Relaxed point defects in PCu3SSe3 (Cm)

Each is one defect in a periodic cell, named by the atoms that it adds and removes. Nearby atoms may have rearranged, and its site needn't be the most stable one. Unless it was free, the lattice is the bulk crystal's, which may come from another functional.

One S vacancy (Cu18P6S5Se18, charge -2), loosely relaxed in r2SCAN:
47
Lattice="3.764 -7.6939 5.3311 -3.764 -7.6939 -5.3311 7.6831 3.847 -5.3322" pbc="T T T"
P 3.867 -3.855 -10.597
Cu 1.956 -5.727 -8.188
Cu 5.865 -6 -7.693
Cu 5.875 -1.679 -7.718
Se 3.899 -5.05 -7.054
Se 0.022 -5.691 -6.73
Se 3.889 -2.283 -6.729
Cu 0.635 -7.727 -5.754
P 4.039 -7.624 -5.464
Cu 7.496 -7.747 -5.375
P 0.086 -3.902 -5.299
P 7.656 -3.878 -5.282
Cu 7.427 0.025 -5.342
Cu 3.816 -4.035 -4.924
Se 5.582 -11.493 -4.266
S 5.535 0.088 -4.087
S 5.655 -7.811 -4.042
Se 2.193 -7.726 -4.025
S 1.762 -3.85 -3.991
Se 5.865 -3.738 -3.822
Cu 5.66 -5.917 -2.885
Cu 2.072 -9.747 -2.817
Cu 5.807 -9.645 -2.796
Cu 2.031 -5.707 -2.807
Cu 9.346 -5.743 -2.816
Cu 1.656 -1.957 -2.783
Cu 9.356 -2.031 -2.791
Cu 5.489 -1.542 -2.576
Se -0.168 -13.597 -1.395
Se -0.216 -1.832 -1.368
Se 3.887 -9.752 -1.288
Se 0.165 -9.56 -1.306
Se 0.143 -5.884 -1.275
Se 7.485 -5.86 -1.326
Se 3.561 -2.021 -1.297
Se 7.486 -1.868 -1.327
Se 3.821 -5.699 -1.25
P 7.601 -7.754 -0.096
Cu 7.253 -3.857 -0.059
Cu 3.673 -7.757 0.104
P 3.73 -3.865 0.077
Se 1.903 -11.648 1.279
S 1.688 -7.725 1.268
Se 5.771 -7.65 1.342
S 5.465 -3.865 1.297
Se 1.798 -3.797 1.343
Cu 5.551 -5.668 2.631

One Se vacancy (Cu18P6S6Se17, charge -2), loosely relaxed in r2SCAN:
47
Lattice="3.764 -7.6939 5.3311 -3.764 -7.6939 -5.3311 7.6831 3.847 -5.3322" pbc="T T T"
Cu 5.66 -5.737 -8.164
Cu 1.995 -5.94 -8.114
Cu 5.635 -1.972 -8.112
Se 3.861 -5.908 -6.628
Se 0.146 -5.84 -6.597
Se 3.765 -1.86 -6.645
Cu -0.698 -7.626 -5.501
P 0.148 -3.819 -5.397
Cu 3.801 -3.897 -5.279
P 7.687 -3.852 -5.288
Cu 7.636 0 -5.339
P 3.796 -7.732 -5.183
S 5.731 -7.729 -4.249
S 5.621 0.005 -4.167
S 1.861 -3.814 -4.056
Se 5.71 -11.561 -4.002
S -2.254 -7.686 -3.992
Se 5.827 -3.847 -3.939
Cu 5.648 -5.982 -2.859
Cu 5.66 -9.465 -2.841
Cu 5.745 -1.747 -2.785
Cu 9.489 -5.677 -2.731
Cu 2.031 -2.028 -2.669
Cu 1.805 -10.18 -2.395
Cu 1.771 -5.247 -2.42
Se 3.732 -6.027 -1.486
Se 0.021 -13.563 -1.356
Se -0.12 -9.492 -1.384
Se 3.782 -9.512 -1.392
Se 7.544 -5.874 -1.362
Se -0.015 -1.845 -1.352
Se 7.657 -1.806 -1.358
Se -0.151 -5.86 -1.327
Se 3.918 -1.748 -1.228
P 3.915 -3.868 -0.163
Cu 0.028 -11.516 -0.059
P 7.608 -7.697 -0.015
Cu 7.48 -3.82 -0.025
P 11.319 -3.849 -0.009
Cu 3.64 -7.72 0.11
Se 2.04 -3.86 1.236
S 5.586 -3.855 1.245
Se 2.022 -11.522 1.293
S 1.727 -7.692 1.303
Se 5.768 -7.687 1.324
Cu 1.875 -5.829 2.563
Cu 5.778 -5.648 2.616

One Se vacancy (Cu18P6S6Se17, charge -1, atomic moments summing to 0.7 μB), loosely relaxed in r2SCAN:
47
Lattice="3.764 -7.6939 5.3311 -3.764 -7.6939 -5.3311 7.6831 3.847 -5.3322" pbc="T T T"
Cu 5.661 -5.695 -8.168
Cu 2.021 -5.906 -8.106
Cu 5.638 -2.006 -8.121
Se 3.774 -1.863 -6.652
Se 3.871 -5.909 -6.624
Se 0.134 -5.77 -6.642
Cu -0.585 -7.677 -5.591
Cu 7.652 -7.677 -5.343
Cu 3.814 -3.899 -5.302
P 0.102 -3.843 -5.336
Cu 7.577 -0.005 -5.311
P 3.756 -7.726 -5.175
S 5.677 -7.707 -4.194
S -2.168 -7.686 -4.062
S 1.856 -3.822 -4.093
S 5.602 0.01 -4.115
Se 5.764 -11.554 -4.018
Se 5.853 -3.843 -3.975
Cu 5.67 -9.475 -2.834
Cu 5.673 -5.939 -2.83
Cu 5.76 -1.776 -2.79
Cu 9.493 -5.657 -2.74
Cu 1.964 -2.026 -2.71
Cu 1.804 -10.207 -2.396
Cu 1.76 -5.174 -2.396
Se 0.008 -13.549 -1.357
Se 3.801 -9.636 -1.364
Se -0.117 -9.517 -1.376
Se 3.768 -5.797 -1.415
Se -0.144 -5.858 -1.329
Se 7.567 -5.863 -1.345
Se -0.025 -1.859 -1.346
Se 3.891 -1.905 -1.304
Se 7.645 -1.811 -1.337
P 0.021 -7.708 0.022
Cu 3.682 -7.694 0.017
P 7.627 -7.701 -0.017
P 3.845 -3.859 -0.043
Cu 7.506 -3.816 -0.003
P 11.364 -3.847 -0.027
S 1.76 -7.704 1.248
S 5.579 -3.856 1.227
Se 1.983 -11.531 1.326
Se 5.766 -7.685 1.304
Se 1.977 -3.871 1.3
Cu 1.85 -5.888 2.566
Cu 5.747 -5.647 2.601

One Cu vacancy (Cu17P6S6Se18, charge -1), relaxed in r2SCAN:
47
Lattice="3.764 -7.6939 5.3311 -3.764 -7.6939 -5.3311 7.6831 3.847 -5.3322" pbc="T T T"
P 3.888 -3.85 -10.62
Cu 1.871 -5.875 -8.032
Se 3.852 -5.869 -6.664
Se 3.832 -1.834 -6.653
Se 0.002 -5.704 -6.552
P 3.89 -7.699 -5.306
Cu 7.585 -7.665 -5.33
Cu 3.747 -3.856 -5.293
P 3.858 -0.007 -5.302
Cu 7.524 -0.013 -5.292
S -2.095 -7.679 -4.137
Se 2.031 -7.69 -4.111
S 5.65 -7.691 -4.103
S 1.782 -3.825 -4.084
Se 5.761 -11.547 -3.989
Se 5.832 -3.828 -3.998
S 5.577 0 -4.049
Cu 1.909 -9.699 -2.818
Cu -1.97 -9.487 -2.814
Cu 5.681 -9.496 -2.752
Cu -1.962 -5.886 -2.79
Cu 5.688 -5.882 -2.769
Cu 1.889 -5.684 -2.806
Cu 9.489 -5.65 -2.757
Cu 1.9 -2.06 -2.699
Cu 5.636 -1.807 -2.697
Se -0.027 -9.51 -1.388
Se -0.033 -5.867 -1.353
Se -0.046 -13.563 -1.319
Se 3.774 -9.672 -1.318
Se 7.585 -5.869 -1.311
Se 3.773 -5.729 -1.337
Se -0.061 -1.838 -1.314
Se 7.604 -1.847 -1.322
Se 3.773 -1.998 -1.218
P 3.829 -11.547 -0.031
P 0.005 -7.699 -0.018
P 3.803 -3.858 -0.035
Cu 3.712 -7.694 0.054
Cu 7.461 -3.855 0.054
S 1.724 -7.693 1.239
Se 1.964 -11.52 1.309
Se 1.942 -3.863 1.307
S 5.511 -3.863 1.253
Se 5.781 -7.694 1.373
Cu 1.82 -5.884 2.573
Cu 5.665 -5.635 2.621

One P vacancy (Cu18P5S6Se18, charge -5), relaxed in r2SCAN:
47
Lattice="3.764 -7.6939 5.3311 -3.764 -7.6939 -5.3311 7.6831 3.847 -5.3322" pbc="T T T"
Cu 1.851 -5.749 -8.16
Se 3.833 -1.843 -6.755
Se 3.816 -5.894 -6.744
Se -0.035 -5.716 -6.667
Cu 7.556 -7.921 -5.357
Cu 3.768 -3.869 -5.405
Cu 7.411 0.152 -5.377
P 3.91 -7.714 -5.335
P 0.035 -3.894 -5.334
Cu -0.14 -7.661 -5.178
Se 5.849 -11.535 -4.116
S 5.648 -7.717 -4.073
S 1.825 -3.894 -4.149
S 5.547 0.01 -4.063
S -1.977 -7.685 -4.006
Se 1.958 -7.724 -4.029
Se 5.817 -3.852 -4.04
Cu 5.626 -9.621 -2.823
Cu -1.838 -5.891 -2.77
Cu 1.863 -5.681 -2.753
Cu 1.747 -2.125 -2.766
Cu 5.663 -1.809 -2.753
Cu 1.879 -9.725 -2.71
Cu -1.878 -9.408 -2.681
Cu 5.707 -5.9 -2.749
Se -0.032 -13.639 -1.356
Se 7.633 -1.815 -1.384
Se 7.626 -5.874 -1.329
Se 3.779 -5.733 -1.318
Se 3.738 -2.013 -1.341
Se -0.016 -1.791 -1.309
Se 3.785 -9.675 -1.247
Se -0.006 -9.633 -1.215
Se -0.004 -5.776 -1.221
P 0.051 -7.701 -0.026
P 7.59 -7.724 -0.008
P 3.774 -3.802 0.034
Cu 3.675 -7.662 0.143
Cu 7.579 -3.823 0.116
S 5.591 -3.781 1.172
Se 1.947 -11.543 1.297
S 1.687 -7.669 1.338
Se 1.888 -3.731 1.262
Se 5.776 -7.678 1.421
Cu 1.957 -5.754 2.508
Cu 1.94 -9.505 2.597
Cu 5.516 -5.518 2.565

One P vacancy (Cu18P5S6Se18, charge -3), loosely relaxed in r2SCAN:
47
Lattice="3.764 -7.6939 5.3311 -3.764 -7.6939 -5.3311 7.6831 3.847 -5.3322" pbc="T T T"
Cu 1.823 -5.717 -8.186
Se 3.817 -1.859 -6.757
Se 3.8 -5.86 -6.75
Se -0.004 -5.689 -6.645
Cu 7.587 -7.828 -5.367
Cu 3.754 -3.865 -5.383
P 3.904 -7.685 -5.345
P 0.048 -3.871 -5.324
Cu 7.498 0.141 -5.341
Cu -0.103 -7.693 -5.202
Se 5.882 -11.529 -4.155
S -1.957 -7.7 -4.065
S 5.644 -7.722 -4.081
S 1.814 -3.859 -4.117
S 5.571 0.04 -4.07
Se 1.994 -7.701 -4.033
Se 5.798 -3.839 -4.01
Cu 5.604 -9.641 -2.841
Cu -1.917 -9.447 -2.756
Cu -1.861 -5.956 -2.763
Cu 1.862 -5.681 -2.766
Cu 1.749 -2.072 -2.76
Cu 1.875 -9.706 -2.732
Cu 5.703 -5.909 -2.75
Cu 5.679 -1.774 -2.75
Se -0.024 -13.625 -1.34
Se 3.781 -9.667 -1.264
Se -0.031 -9.58 -1.276
Se 7.608 -5.865 -1.314
Se -0.016 -5.797 -1.253
Se 3.772 -5.719 -1.311
Se 3.76 -2.01 -1.334
Se -0.05 -1.782 -1.337
Se 7.609 -1.826 -1.337
P 0.008 -7.695 0.009
P 7.608 -7.719 -0.023
P 3.797 -3.825 0.015
Cu 3.687 -7.685 0.14
Cu 7.567 -3.838 0.156
S 5.571 -3.798 1.211
Se 1.948 -11.579 1.339
S 1.68 -7.683 1.319
Se 1.899 -3.803 1.317
Se 5.798 -7.667 1.4
Cu 1.915 -9.544 2.567
Cu 1.928 -5.816 2.582
Cu 5.532 -5.558 2.589

One P vacancy (Cu18P5S6Se18, charge -4, atomic moments summing to 0.8 μB), loosely relaxed in r2SCAN:
47
Lattice="3.764 -7.6939 5.3311 -3.764 -7.6939 -5.3311 7.6831 3.847 -5.3322" pbc="T T T"
Cu 1.829 -5.736 -8.173
Se 3.803 -5.867 -6.756
Se 3.829 -1.846 -6.761
Se -0.015 -5.684 -6.645
Cu 7.547 -7.864 -5.37
Cu 3.775 -3.86 -5.404
P 3.902 -7.685 -5.347
P 0.042 -3.872 -5.321
Cu 7.457 0.159 -5.348
Cu -0.111 -7.671 -5.188
Se 5.862 -11.534 -4.125
S 5.63 -7.717 -4.076
S 1.829 -3.874 -4.14
S 5.559 0.024 -4.064
S -1.958 -7.696 -4.031
Se 1.981 -7.71 -4.029
Se 5.807 -3.842 -4.02
Cu 5.617 -9.631 -2.832
Cu -1.839 -5.934 -2.752
Cu 5.707 -5.904 -2.75
Cu 1.862 -5.683 -2.763
Cu 1.763 -2.102 -2.767
Cu 1.879 -9.717 -2.721
Cu -1.895 -9.448 -2.729
Cu 5.676 -1.793 -2.747
Se -0.039 -1.792 -1.353
Se -0.025 -13.633 -1.347
Se 3.789 -9.668 -1.262
Se -0.02 -9.599 -1.257
Se 7.615 -5.871 -1.319
Se 3.776 -5.715 -1.315
Se 3.757 -2.004 -1.334
Se 7.613 -1.82 -1.344
Se -0.005 -5.786 -1.234
P 0.024 -7.699 -0.005
P 7.602 -7.722 -0.014
P 3.786 -3.812 0.021
Cu 3.68 -7.675 0.138
Cu 7.568 -3.839 0.142
S 5.574 -3.793 1.194
Se 1.94 -11.574 1.316
S 1.679 -7.676 1.324
Se 1.9 -3.79 1.297
Se 5.787 -7.669 1.405
Cu 1.914 -9.539 2.564
Cu 1.933 -5.797 2.564
Cu 5.529 -5.543 2.584

One P vacancy (Cu18P5S6Se18, charge -2, atomic moments summing to 0.8 μB), loosely relaxed in r2SCAN:
47
Lattice="3.764 -7.6939 5.3311 -3.764 -7.6939 -5.3311 7.6831 3.847 -5.3322" pbc="T T T"
Cu 1.825 -5.771 -8.185
Se 3.829 -5.867 -6.764
Se 3.832 -1.861 -6.753
Se -0.002 -5.678 -6.654
Cu 7.603 -7.804 -5.366
P 3.904 -7.686 -5.359
Cu 3.747 -3.871 -5.387
Cu 7.53 0.109 -5.38
P 0.068 -3.849 -5.325
P 7.686 -3.849 -5.313
Cu -0.101 -7.671 -5.206
Se 5.82 -11.539 -4.119
S -1.973 -7.677 -4.099
S 5.638 -7.708 -4.102
S 1.82 -3.846 -4.102
S 5.585 0.021 -4.096
Se 2.013 -7.688 -4.043
Se 5.795 -3.845 -4.016
Cu 1.873 -9.693 -2.751
Cu 5.633 -9.602 -2.842
Cu -1.889 -9.424 -2.794
Cu -1.866 -5.946 -2.781
Cu 5.702 -5.909 -2.752
Cu 1.879 -5.674 -2.766
Cu 5.673 -1.78 -2.754
Cu 1.744 -2.072 -2.715
Se -0.052 -13.631 -1.299
Se 3.786 -9.664 -1.287
Se -0.022 -9.564 -1.29
Se 7.604 -5.872 -1.317
Se -0.012 -5.821 -1.277
Se 3.779 -5.719 -1.306
Se 3.766 -2.003 -1.315
Se -0.07 -1.767 -1.299
Se 7.6 -1.844 -1.336
P 7.603 -7.718 -0.017
P 3.795 -3.837 0.012
Cu 3.686 -7.693 0.138
Cu 7.515 -3.842 0.164
Se 1.972 -11.568 1.337
S 1.682 -7.676 1.315
Se 1.923 -3.797 1.321
S 5.537 -3.826 1.253
Se 5.787 -7.685 1.407
Cu 1.916 -9.533 2.577
Cu 1.921 -5.816 2.594
Cu 5.516 -5.603 2.626

One interstitial S atom (Cu18P6S7Se18, charge -2), loosely relaxed in r2SCAN:
49
Lattice="3.764 -7.6939 5.3311 -3.764 -7.6939 -5.3311 7.6831 3.847 -5.3322" pbc="T T T"
Cu 2.069 -5.815 -8.136
Cu 6.112 -1.671 -7.509
Cu 6.069 -6.014 -7.42
Se 0.063 -5.665 -6.755
Se 3.914 -1.798 -6.654
Se 3.876 -5.912 -6.606
Cu -0.153 -7.689 -5.452
P 0.077 -3.908 -5.31
Cu 3.769 -3.851 -5.292
P 3.633 -7.757 -5.239
Cu 7.186 -8.1 -5.093
Cu 7.424 0.479 -5.047
S -2.251 -7.601 -4.547
Se 5.773 -11.544 -4.149
S 1.83 -3.901 -4.116
Se 5.836 -3.842 -4.061
S 5.466 0.025 -4.019
Se 1.705 -7.743 -3.869
S 5.32 -7.737 -3.921
Cu 5.795 -9.602 -2.777
Cu 5.663 -5.832 -2.783
Cu 1.825 -2.077 -2.811
Cu 5.659 -1.849 -2.79
Cu 1.82 -5.655 -2.68
Cu 1.84 -9.807 -2.622
S -1.102 -7.711 -2.189
Se -0.212 -13.485 -1.518
Se -0.185 -1.863 -1.533
Se 7.588 -5.882 -1.388
Se 3.736 -2.039 -1.387
Se 3.866 -9.752 -1.299
Se 3.797 -5.677 -1.296
Se 7.543 -1.825 -1.349
Se 0.305 -10.002 -0.784
Se 0.31 -5.394 -0.822
P -0.097 -7.683 -0.299
Cu 7.456 -3.86 -0.05
P 7.547 -7.662 0.012
P 3.786 -3.818 0.024
Cu 3.608 -7.712 0.075
S 1.64 -7.68 1.202
S 5.541 -3.816 1.208
Se 2.032 -11.756 1.365
Se 5.687 -7.671 1.35
Se 1.972 -3.59 1.431
Cu 1.724 -9.582 2.313
Cu 1.726 -5.789 2.315
Cu 5.598 -5.601 2.588
P 3.646 -7.681 5.028

One interstitial S atom (Cu18P6S7Se18, charge -1, atomic moments summing to 0.8 μB), loosely relaxed in r2SCAN:
49
Lattice="3.764 -7.6939 5.3311 -3.764 -7.6939 -5.3311 7.6831 3.847 -5.3322" pbc="T T T"
Cu 2.024 -5.805 -8.123
Cu 6.087 -1.733 -7.583
Cu 6.075 -6.045 -7.432
Se 0.037 -5.666 -6.744
Se 3.844 -5.918 -6.598
Se 3.885 -1.818 -6.642
Cu -0.154 -7.687 -5.43
P 0.078 -3.898 -5.325
Cu 3.773 -3.863 -5.276
P 3.677 -7.755 -5.249
Cu 7.231 -8.1 -5.109
Cu 7.442 0.468 -5.072
S -2.255 -7.623 -4.501
Se 5.76 -11.541 -4.136
S 1.813 -3.896 -4.112
Se 5.84 -3.847 -4.04
S 5.483 0.036 -4.022
Se 1.779 -7.725 -3.915
S 5.353 -7.738 -3.935
Cu 5.781 -9.602 -2.774
Cu 5.666 -5.845 -2.778
Cu 1.827 -2.07 -2.811
Cu 5.653 -1.837 -2.793
Cu 1.837 -5.653 -2.685
Cu 1.861 -9.788 -2.643
S -1.034 -7.74 -2.134
Se -0.189 -1.842 -1.536
Se 7.58 -5.876 -1.376
Se 3.736 -2.03 -1.387
Se 3.859 -9.737 -1.297
Se 3.795 -5.669 -1.298
Se 7.519 -1.83 -1.332
Se 0.267 -5.397 -0.876
Se 0.317 -9.99 -0.807
P -0.082 -7.684 -0.243
P 7.567 -7.663 0.01
Cu 7.449 -3.861 -0.034
P 3.789 -3.813 0.01
Cu 3.622 -7.702 0.073
S 1.655 -7.652 1.204
S 5.528 -3.81 1.214
Se 5.709 -7.676 1.332
Se 2.001 -11.726 1.358
Se 1.944 -3.615 1.404
Cu 1.699 -9.562 2.317
Cu 1.681 -5.776 2.361
Cu 5.593 -5.609 2.57
Se 3.56 -5.812 3.811
P 3.634 -7.682 5.056

One interstitial Se atom (Cu18P6S6Se19, charge -2), relaxed in r2SCAN:
49
Lattice="3.764 -7.6939 5.3311 -3.764 -7.6939 -5.3311 7.6831 3.847 -5.3322" pbc="T T T"
Cu 5.717 -5.678 -8.099
Cu 5.697 -1.894 -8.131
Se 3.734 -1.855 -6.777
Se 3.754 -5.9 -6.71
Se -0.159 -6.812 -6.587
P -3.434 -7.481 -5.465
Cu 3.708 -3.848 -5.351
P 3.928 -7.697 -5.324
P 7.665 -3.752 -5.344
Cu 7.667 -7.615 -5.169
Cu 0.143 -8.308 -4.71
S 5.64 -0.092 -4.35
Se 6.242 -11.553 -4.176
S 1.73 -3.776 -4.216
S 5.64 -7.696 -4.099
S -1.856 -7.632 -3.956
Se 5.771 -3.8 -4.046
Se 2.204 -7.625 -3.861
Cu 1.901 -2.011 -2.889
Cu 1.694 -9.733 -2.837
Cu 5.509 -9.609 -2.849
Cu 5.681 -5.855 -2.791
Cu 1.804 -5.478 -2.817
Cu 5.769 -1.738 -2.772
Cu 9.538 -1.9 -2.655
Se 4.091 -12.329 -2.619
Cu 9.396 -5.412 -2.621
Cu 5.542 1.139 -2.523
Se 0.036 -1.636 -1.493
Se 0.14 -13.278 -1.428
Se -0.064 -5.796 -1.382
Se 3.715 -5.686 -1.392
Se 3.76 -1.958 -1.387
Se 3.636 -9.553 -1.31
Se -0.096 -9.5 -1.268
Se 7.517 -5.772 -1.267
Se 7.613 -1.904 -1.232
Cu -0.102 -3.634 -0.155
P 3.667 -11.581 -0.104
P 7.59 -7.733 -0.115
P 3.686 -3.839 -0.116
Cu 3.515 -7.606 -0.024
Cu 7.651 -3.91 0.266
Se 5.715 -7.717 1.113
S 5.331 -3.83 1.119
S 1.669 -7.544 1.298
Se 1.815 -3.81 1.258
Se 1.945 -11.297 1.528
Cu 5.768 -5.766 2.456

One interstitial Se atom (Cu18P6S6Se19, charge -1, atomic moments summing to 0.7 μB), loosely relaxed in r2SCAN:
49
Lattice="3.764 -7.6939 5.3311 -3.764 -7.6939 -5.3311 7.6831 3.847 -5.3322" pbc="T T T"
Cu 5.705 -5.697 -8.113
Cu 1.652 -6.602 -7.695
Se 3.744 -1.818 -6.777
Se 3.737 -5.925 -6.728
Se -0.185 -6.595 -6.25
Cu 7.575 0.147 -5.455
Cu 3.726 -3.855 -5.4
P 7.652 -3.759 -5.357
P 3.905 -7.698 -5.328
Cu 7.642 -7.661 -5.243
Cu 0.068 -8.41 -4.686
S 1.76 -3.8 -4.256
S 5.62 -0.006 -4.271
Se 6.162 -11.502 -4.15
S 5.639 -7.66 -4.139
Se 5.768 -3.782 -4.062
S -1.949 -7.666 -3.98
Se 2.17 -7.643 -3.873
Cu 1.912 -2.04 -2.89
Cu 1.723 -9.727 -2.815
Cu 5.517 -9.504 -2.843
Cu -1.985 -5.772 -2.819
Cu 5.715 -5.836 -2.815
Cu 1.811 -5.492 -2.824
Cu 5.741 -1.713 -2.787
Cu 9.438 -5.523 -2.743
Cu 9.515 -1.93 -2.727
Se 4.11 -12.274 -2.548
Se 0.083 -13.364 -1.457
Se 0.024 -1.696 -1.49
Se -0.065 -5.793 -1.399
Se 3.742 -5.686 -1.419
Se 3.777 -2.038 -1.378
Se -0.103 -9.5 -1.296
Se 3.668 -9.413 -1.298
Se 7.575 -5.786 -1.311
Se 7.609 -1.876 -1.286
P 0.22 -15.234 -0.15
P 3.767 -11.504 -0.22
P 7.596 -7.702 -0.093
P 3.741 -3.872 -0.116
Cu 3.599 -7.531 0.059
Cu 7.609 -3.848 0.194
S 5.397 -3.843 1.144
Se 5.769 -7.689 1.218
Se 1.862 -3.819 1.24
S 1.666 -7.577 1.266
Se 1.96 -11.399 1.384
Cu 5.836 -5.766 2.604

One interstitial Cu atom (Cu19P6S6Se18, charge +1), loosely relaxed in r2SCAN:
49
Lattice="3.764 -7.6939 5.3311 -3.764 -7.6939 -5.3311 7.6831 3.847 -5.3322" pbc="T T T"
Cu 1.876 -5.827 -8.098
Cu 5.715 -5.658 -8.113
Cu 5.696 -2.059 -8.072
Se 3.817 -5.861 -6.666
Se 3.782 -1.836 -6.665
Se 0.017 -5.74 -6.556
P 3.874 -7.703 -5.348
Cu 7.552 -7.693 -5.292
Cu 3.739 -3.854 -5.3
Cu 7.525 -0.014 -5.291
Cu -0.037 -7.867 -5.217
P 0.042 -3.86 -5.196
S -2.01 -7.689 -4.102
S 5.588 -7.7 -4.096
S 5.572 0.036 -4.094
Se 5.878 -11.514 -4.047
Se 2.025 -7.713 -3.996
S 1.795 -3.85 -4.046
Se 5.823 -3.847 -4.028
Cu 3.736 -11.541 -2.774
Cu 5.594 -9.507 -2.752
Cu 5.708 -5.882 -2.798
Cu 1.842 -5.683 -2.768
Cu 1.879 -2.016 -2.774
Cu 5.736 -1.795 -2.821
Cu 1.871 -9.741 -2.729
Cu 9.495 -5.638 -2.748
Se -0.014 -13.534 -1.35
Se 3.774 -5.679 -1.384
Se 3.809 -2.023 -1.393
Se -0.021 -1.854 -1.353
Se 7.613 -1.826 -1.362
Se -0.062 -9.543 -1.335
Se -0.051 -5.866 -1.338
Se 7.589 -5.855 -1.337
Se 3.756 -9.66 -1.193
P 3.763 -3.85 -0.075
P 0.084 -0.006 -0.075
P -0.01 -7.7 -0.016
P 7.62 -7.69 -0.012
Cu 7.523 -3.827 0.025
Cu 3.673 -7.521 0.134
S 1.704 -7.693 1.248
S 5.526 -3.831 1.204
Se 5.769 -7.68 1.328
Se 1.941 -3.84 1.289
Se 1.92 -11.543 1.385
Cu 1.846 -5.869 2.539
Cu 5.661 -5.639 2.561

One interstitial P atom (Cu18P7S6Se18, charge +3), loosely relaxed in r2SCAN:
49
Lattice="3.764 -7.6939 5.3311 -3.764 -7.6939 -5.3311 7.6831 3.847 -5.3322" pbc="T T T"
Cu 1.846 -5.866 -8.159
P 5.441 -3.855 -6.843
Se 3.727 -5.988 -6.677
Se 0.006 -5.704 -6.67
Se 3.756 -1.672 -6.694
P 0.069 -3.865 -5.36
Cu 3.671 -3.822 -5.428
P 3.864 -7.791 -5.266
Cu 0.015 -7.724 -5.339
Cu 7.571 0.053 -5.293
Cu 7.544 -7.772 -5.227
S -1.962 -7.704 -4.214
S 5.583 -7.641 -4.055
S 1.79 -3.837 -4.107
S 5.6 0 -4.106
Se 5.85 -11.53 -3.991
Se 2.019 -7.733 -3.968
Se 5.797 -3.797 -3.97
Cu 5.613 -9.499 -2.812
Cu 1.94 -5.654 -2.804
Cu 9.463 -5.665 -2.775
Cu 1.871 -2.057 -2.754
Cu 9.483 -2.075 -2.754
Cu 1.905 -9.773 -2.725
Cu -1.885 -9.552 -2.746
Cu -1.857 -5.854 -2.746
Cu 5.675 -5.82 -2.714
Cu 5.695 -1.768 -2.705
Se -0.057 -1.849 -1.374
Se -0.043 -13.553 -1.337
Se 3.79 -9.692 -1.283
Se 0.044 -9.638 -1.27
Se 0.096 -5.793 -1.316
Se 7.598 -5.785 -1.287
Se 3.766 -5.699 -1.287
Se 3.776 -2.028 -1.335
Se 7.604 -1.879 -1.293
P 0 -7.702 -0.002
P 3.814 -3.849 0.014
Cu 3.69 -7.684 0.091
P 7.601 -7.577 0.064
Cu 7.487 -3.83 0.12
Se 1.98 -11.546 1.322
S 1.712 -7.707 1.253
S 5.516 -3.856 1.27
Se 5.77 -7.689 1.366
Se 1.938 -3.87 1.351
Cu 5.621 -5.65 2.584
P 3.722 -7.709 5.259

One interstitial P atom (Cu18P7S6Se18, charge +1), relaxed in r2SCAN:
49
Lattice="3.764 -7.6939 5.3311 -3.764 -7.6939 -5.3311 7.6831 3.847 -5.3322" pbc="T T T"
P 3.212 -3.85 -8.762
Cu 1.981 -5.707 -8.114
Se 3.895 -5.881 -6.634
Se 0.041 -5.698 -6.635
Se 3.871 -1.816 -6.649
Cu 0.262 -7.761 -5.39
P 3.937 -7.752 -5.294
P -3.332 -7.721 -5.305
P 0.101 -3.868 -5.291
Cu 3.743 -3.841 -5.303
Cu 7.675 -7.732 -5.177
Cu 7.519 -0.007 -5.249
Se 4.908 -11.536 -4.135
S 5.655 -7.779 -4.072
S -1.578 -7.719 -4.137
S 1.82 -3.879 -4.068
S 5.555 0.074 -4.081
Se 2.13 -7.758 -3.958
Se 5.828 -3.855 -4.012
Cu 5.703 -9.688 -2.759
Cu -1.851 -5.972 -2.75
Cu 5.628 -5.92 -2.812
Cu 1.86 -5.692 -2.76
Cu 1.864 -2.066 -2.754
Cu 5.651 -1.783 -2.833
Cu 1.886 -9.787 -2.691
Cu -1.849 -9.464 -2.749
Se 7.553 -5.908 -1.413
Se 3.786 -2.067 -1.365
Se 7.593 -1.777 -1.443
Se -0.003 -5.873 -1.261
Se 3.751 -5.735 -1.309
Se -0.004 -1.842 -1.281
Se 0.029 -13.564 -1.237
Se 3.78 -9.693 -1.231
Se -0.002 -9.581 -1.243
Cu 6.886 -3.815 -0.442
P 0.032 -7.72 0.038
P 7.589 -7.645 0.034
P 3.713 -3.878 0
Cu 3.703 -7.686 0.133
S 5.399 -3.843 1.242
S 1.738 -7.696 1.298
Se 2.048 -11.556 1.42
Se 5.775 -7.675 1.383
Se 1.902 -3.852 1.361
Cu 1.85 -9.48 2.612
Cu 1.916 -5.896 2.602
Cu 5.639 -5.616 2.606

S in place of one Cu atom (Cu17P6S7Se18, charge +1), loosely relaxed in r2SCAN:
48
Lattice="3.764 -7.6939 5.3311 -3.764 -7.6939 -5.3311 7.6831 3.847 -5.3322" pbc="T T T"
Cu 1.95 -5.916 -8.054
Cu 5.754 -1.971 -8.018
Se 0.034 -5.512 -6.692
Se 3.876 -5.849 -6.65
Se 3.818 -1.847 -6.635
Cu 7.645 -7.656 -5.353
P 3.993 -7.704 -5.319
Cu 3.781 -3.856 -5.267
P 3.864 -0.002 -5.302
Cu 7.529 -0.02 -5.309
S -0.805 -7.679 -5.223
Se 2.125 -7.689 -4.17
S 5.738 -7.681 -4.122
S 1.798 -3.837 -4.08
S 5.602 -0.007 -4.073
Se 5.699 -11.535 -3.952
Se 5.84 -3.86 -3.989
S -2.327 -7.667 -3.944
Cu 1.955 -9.663 -2.854
Cu 5.685 -9.448 -2.751
Cu 1.907 -5.722 -2.846
Cu 9.462 -5.673 -2.788
Cu 5.746 -1.815 -2.752
Cu -1.917 -9.538 -2.723
Cu 5.722 -5.914 -2.749
Cu 1.896 -2.07 -2.716
Se 0.035 -9.503 -1.389
Se 3.782 -5.783 -1.358
Se 3.84 -2.199 -1.368
Se -0.062 -13.551 -1.345
Se 3.791 -9.605 -1.322
Se 0.017 -5.865 -1.349
Se 7.605 -5.861 -1.29
Se -0.075 -1.851 -1.349
Se 7.641 -1.852 -1.314
P 11.183 -3.855 -0.076
P 3.865 -11.445 0.004
P 0.018 -7.698 -0.015
P 3.818 -3.95 -0.012
Cu 7.435 -3.849 0.049
Cu 3.741 -7.678 0.099
S 1.723 -7.693 1.244
Se 1.98 -11.537 1.298
S 5.504 -3.857 1.262
Se 1.934 -3.839 1.289
Se 5.811 -7.707 1.397
Cu 1.8 -5.864 2.536
Cu 5.63 -5.651 2.585
